Relaxed surfaces of Ba2PdGa7 (P4mm)

Miller indices refer to the conventional cell with roughly a = 4.5 Å, c = 10.6 Å. A slab's termination, or an adsorbate's site, needn't be the most stable one. Unless it was free, the lattice is the bulk crystal's, which may come from another functional.

A (112) slab (8 Ba, 28 Ga and 4 Pd atoms), relaxed in r2SCAN with the first 20 atoms held:
40
Lattice="6.3621 0 0 0 12.664 0 0 0 25.433" pbc="T T F"
Pd 3.181 1.887 10.65
Ga 3.181 8.321 10.71
Ga 1.591 0.014 11.402
Ga 4.772 0.014 11.402
Ba 0 3.146 11.382
Ga 1.591 6.29 11.369
Ga 4.772 6.29 11.369
Ba 0 9.491 11.39
Ga 3.181 4.179 11.982
Ga 3.181 10.597 12.032
Pd 0 0.289 13.401
Ga 0 6.723 13.46
Ba 3.181 1.548 14.133
Ga 1.591 4.692 14.12
Ga 4.772 4.692 14.12
Ba 3.181 7.893 14.14
Ga 1.591 11.08 14.152
Ga 4.772 11.08 14.152
Ga 0 2.581 14.733
Ga 0 8.999 14.782
Ga 0 9.532 8.068
Pd 0 3.44 8.344
Ba 3.181 4.562 8.463
Ba 3.181 11.045 8.453
Ga 1.809 7.758 8.559
Ga 4.553 7.758 8.559
Ga 1.49 1.447 8.802
Ga 4.872 1.447 8.802
Ga 0 5.914 9.048
Ga 0 11.991 9.21
Pd 3.181 11.463 16.169
Ga 3.181 5.137 16.445
Ga 1.477 9.675 16.839
Ga 4.885 9.675 16.839
Ga 1.421 3.249 16.853
Ga 4.941 3.249 16.853
Ba 0 0.091 17.14
Ba 0 6.421 17.122
Ga 3.181 1.271 17.309
Ga 3.181 7.848 17.469

A (112) slab (16 Ba, 56 Ga and 8 Pd atoms), relaxed in r2SCAN with the first 24 atoms held:
80
Lattice="12.664 0 0 0 12.7242 0 0 0 26.8019" pbc="T T F"
Pd 0.289 0 12.019
Pd 0.289 6.362 12.019
Ga 6.723 0 12.079
Ga 6.723 6.362 12.079
Ga 4.692 1.591 12.738
Ga 4.692 4.772 12.738
Ga 4.692 7.953 12.738
Ga 4.692 11.134 12.738
Ga 11.08 1.591 12.771
Ba 1.548 3.181 12.751
Ba 7.893 3.181 12.759
Ga 11.08 4.772 12.771
Ga 11.08 7.953 12.771
Ba 1.548 9.543 12.751
Ba 7.893 9.543 12.759
Ga 11.08 11.134 12.771
Ga 2.581 0 13.351
Ga 8.999 0 13.401
Ga 2.581 6.362 13.351
Ga 8.999 6.362 13.401
Ga 5.125 3.181 14.829
Pd 11.355 3.181 14.77
Ga 5.125 9.543 14.829
Pd 11.355 9.543 14.77
Ga 12.508 0 8.49
Ga 7.933 3.199 9.423
Ga 7.933 9.525 9.423
Pd 1.888 3.22 9.683
Pd 1.888 9.504 9.683
Ba 9.349 0 9.78
Ba 2.958 6.362 9.819
Ba 9.452 6.362 9.797
Ba 3.015 0 9.852
Ga 6.169 4.997 9.941
Ga 6.169 7.728 9.941
Ga 6.164 1.393 9.952
Ga 6.164 11.331 9.952
Ga 12.497 1.815 10.169
Ga 12.534 4.645 10.212
Ga 12.534 8.079 10.212
Ga 12.497 10.91 10.169
Ga 4.325 3.205 10.431
Ga 4.325 9.519 10.431
Ga 10.37 3.208 10.633
Ga 10.37 9.516 10.633
Ba 12.614 0 15.384
Ba 6.275 6.362 15.447
Ba 12.59 6.362 15.352
Ga 3.086 1.594 15.547
Ga 3.086 11.13 15.547
Ba 6.264 0 15.623
Ga 9.493 1.601 15.599
Ga 9.487 4.743 15.627
Ga 3.117 4.786 15.58
Ga 3.117 7.938 15.58
Ga 9.487 7.981 15.627
Ga 9.493 11.123 15.599
Ga 0.961 3.191 15.979
Ga 7.384 3.185 16.029
Ga 0.961 9.533 15.979
Ga 7.384 9.539 16.029
Pd 9.897 0 17.605
Pd 9.905 6.362 17.57
Ga 3.389 0 17.769
Ga 3.607 6.362 17.862
Ga 1.592 1.812 18.148
Ga 8.21 1.795 18.104
Ga 1.669 4.607 18.136
Ga 1.669 8.118 18.136
Ga 1.592 10.912 18.148
Ga 8.21 10.929 18.104
Ga 8.099 4.619 18.174
Ga 8.099 8.106 18.174
Ba 4.829 3.146 18.425
Ba 4.829 9.579 18.425
Ga 12.332 0 18.595
Ba 11.231 3.235 18.594
Ga 12.386 6.362 18.579
Ba 11.231 9.49 18.594
Ga 6.295 6.362 18.779

A (001) slab (4 Ba, 14 Ga and 2 Pd atoms), relaxed in r2SCAN with the first 6 atoms held:
20
Lattice="6.3621 0 0 0 6.3621 0 0 0 26.7499" pbc="T T F"
Pd 0 0 11.903
Pd 3.181 3.181 11.903
Ba 3.181 0 13.359
Ba 0 3.181 13.359
Ga 0 0 14.554
Ga 3.181 3.181 14.554
Ba 0 0 8.075
Ga 3.181 0 9.233
Ga 0 3.181 9.233
Ga 1.631 1.631 10.625
Ga 4.731 1.631 10.625
Ga 1.631 4.731 10.625
Ga 4.731 4.731 10.625
Ga 1.547 1.547 16.092
Ga 4.815 1.547 16.092
Ga 1.547 4.815 16.092
Ga 4.815 4.815 16.092
Ga 3.181 0 17.534
Ga 0 3.181 17.534
Ba 3.181 3.181 18.692

A (103) slab (8 Ba, 28 Ga and 4 Pd atoms), relaxed in r2SCAN with the first 20 atoms held:
40
Lattice="4.4987 0 0 0 17.3794 0 0 0 25.7709" pbc="T T F"
Ga 0 17.305 10.734
Ga 2.249 8.656 10.785
Ga 0 14.602 10.973
Ga 2.249 5.975 11.05
Ba 0 3.423 11.475
Ba 2.249 12.103 11.463
Pd 0 9.438 11.749
Ga 2.249 0.823 11.841
Ga 0 6.909 12.202
Ga 2.249 15.558 12.152
Ga 2.249 5.162 13.619
Ga 0 13.811 13.569
Ga 0 11.108 13.808
Ga 2.249 2.481 13.885
Ba 2.249 8.609 14.297
Ba 0 17.309 14.309
Pd 0 5.945 14.584
Ga 2.249 14.709 14.675
Ga 0 3.416 15.037
Ga 2.249 12.064 14.986
Ga 0 3.369 8.045
Ga 0 0.813 8.127
Ga 2.249 12.148 8.124
Ga 2.249 9.537 8.318
Ba 2.249 15.63 8.491
Ba 0 6.963 8.559
Ga 2.249 4.319 8.966
Pd 0 13 9
Ga 2.249 1.698 9.334
Ga 0 10.464 9.309
Ga 0 10.237 16.394
Ga 2.249 1.574 16.529
Ga 0 7.575 16.626
Ga 2.249 16.334 16.814
Ba 0 13.709 17.246
Pd 0 2.339 17.261
Ba 2.249 5.014 17.253
Ga 2.249 11.155 17.559
Ga 2.249 8.598 17.662
Ga 0 17.295 17.752

A (113) slab (10 Ba, 35 Ga and 5 Pd atoms), relaxed in r2SCAN with the first 19 atoms held:
50
Lattice="6.3621 0 0 3.181 14.5248 0 0 0 27.5583" pbc="T T F"
Ga 3.181 7.255 11.574
Ga 1.591 5.136 11.837
Ga 4.772 5.136 11.837
Ga 3.181 2.947 12.04
Ba 6.362 8.275 12.464
Pd 3.181 13.383 12.696
Ga 4.772 11.402 13.079
Ga 7.953 11.402 13.079
Ga 3.181 9.239 13.304
Ba 6.362 14.481 13.653
Ga 6.362 5.165 13.973
Ga 1.591 3.046 14.236
Ga 4.772 3.046 14.236
Ga 6.362 0.857 14.438
Ba 3.181 6.185 14.862
Pd 6.362 11.293 15.094
Ga 4.772 9.312 15.477
Ga 7.953 9.312 15.477
Ga 6.362 7.149 15.702
Pd 6.362 2.637 8.372
Ga 1.815 0.883 8.484
Ga 4.547 0.883 8.484
Ba 3.181 4.039 8.601
Ga 3.181 13.565 8.744
Ga 6.362 8.899 9.219
Ga 1.758 7.028 9.409
Ga 4.604 7.028 9.409
Ga 6.362 5.025 9.456
Ba 3.181 10.263 9.772
Pd 3.181 0.885 10.595
Ga 4.881 13.293 10.708
Ga 7.844 13.293 10.708
Ga 6.362 11.134 10.805
Ba 6.362 2.018 11.321
Ba 3.181 12.429 15.915
Ga 3.181 3.029 16.464
Ga 1.528 0.913 16.701
Ga 4.834 0.913 16.701
Ga 6.362 13.313 16.68
Ba 6.362 4.112 17.393
Pd 3.181 9.307 17.498
Ga 1.7 7.26 17.796
Ga 4.662 7.26 17.796
Ga 3.181 5.168 18.247
Ba 6.362 10.219 18.598
Ga 5.001 13.396 18.949
Ga 7.723 13.396 18.949
Ga 6.362 0.739 19.014
Ga 3.181 11.457 18.986
Ba 3.181 1.946 19.669

A (102) slab (12 Ba, 42 Ga and 6 Pd atoms), relaxed in r2SCAN with the first 26 atoms held:
60
Lattice="8.9973 0 0 0 14.1722 0 0 0 26.2274" pbc="T T F"
Ga 2.249 3.478 11.359
Ga 6.748 3.478 11.359
Ga 2.249 10.615 11.401
Ga 6.748 10.615 11.401
Ba 2.249 14.127 11.376
Ba 6.748 14.127 11.376
Ga 2.249 8.041 12.197
Ga 6.748 8.041 12.197
Pd 0 11.574 12.189
Pd 4.499 11.574 12.189
Ga 0 2.05 13.097
Ga 4.499 2.05 13.097
Ba 0 5.625 13.124
Ba 4.499 5.625 13.124
Ga 0 9.187 13.139
Ga 4.499 9.187 13.139
Ga 0 13.622 13.872
Ga 4.499 13.622 13.872
Ga 2.249 3.151 14.002
Ga 6.748 3.151 14.002
Ga 2.249 0.622 14.835
Ga 6.748 0.622 14.835
Ga 2.249 7.759 14.877
Ga 6.748 7.759 14.877
Ba 2.249 11.271 14.852
Ba 6.748 11.271 14.852
Ba 2.249 2.895 7.948
Ga 6.748 13.977 8.036
Ga 2.249 13.533 8.087
Pd 0.045 0.428 8.797
Pd 4.453 0.428 8.797
Ga 2.249 11 8.804
Ga 6.748 11.163 8.851
Ga 0.034 12.157 9.51
Ga 4.465 12.157 9.51
Ba 4.511 8.572 9.59
Ba 8.985 8.572 9.59
Ga 4.527 4.968 9.652
Ga 8.969 4.968 9.652
Ga 4.565 2.432 10.322
Ga 8.931 2.432 10.322
Ga 2.249 5.975 10.472
Ga 6.748 5.98 10.491
Ga 2.249 5.222 15.739
Pd 0.001 8.724 15.673
Pd 4.497 8.724 15.673
Ga 6.748 5.267 15.799
Ga 0.072 6.369 16.512
Ga 4.426 6.369 16.512
Ga 0.033 13.291 16.589
Ga 4.466 13.291 16.589
Ba 4.51 2.712 16.707
Ba 8.986 2.712 16.707
Ga 0.032 10.674 17.355
Ga 4.466 10.674 17.355
Ga 6.748 0.122 17.523
Ga 2.249 0.278 17.523
Ga 2.249 11.947 18.103
Ga 6.748 11.832 18.211
Ba 6.748 8.288 18.28
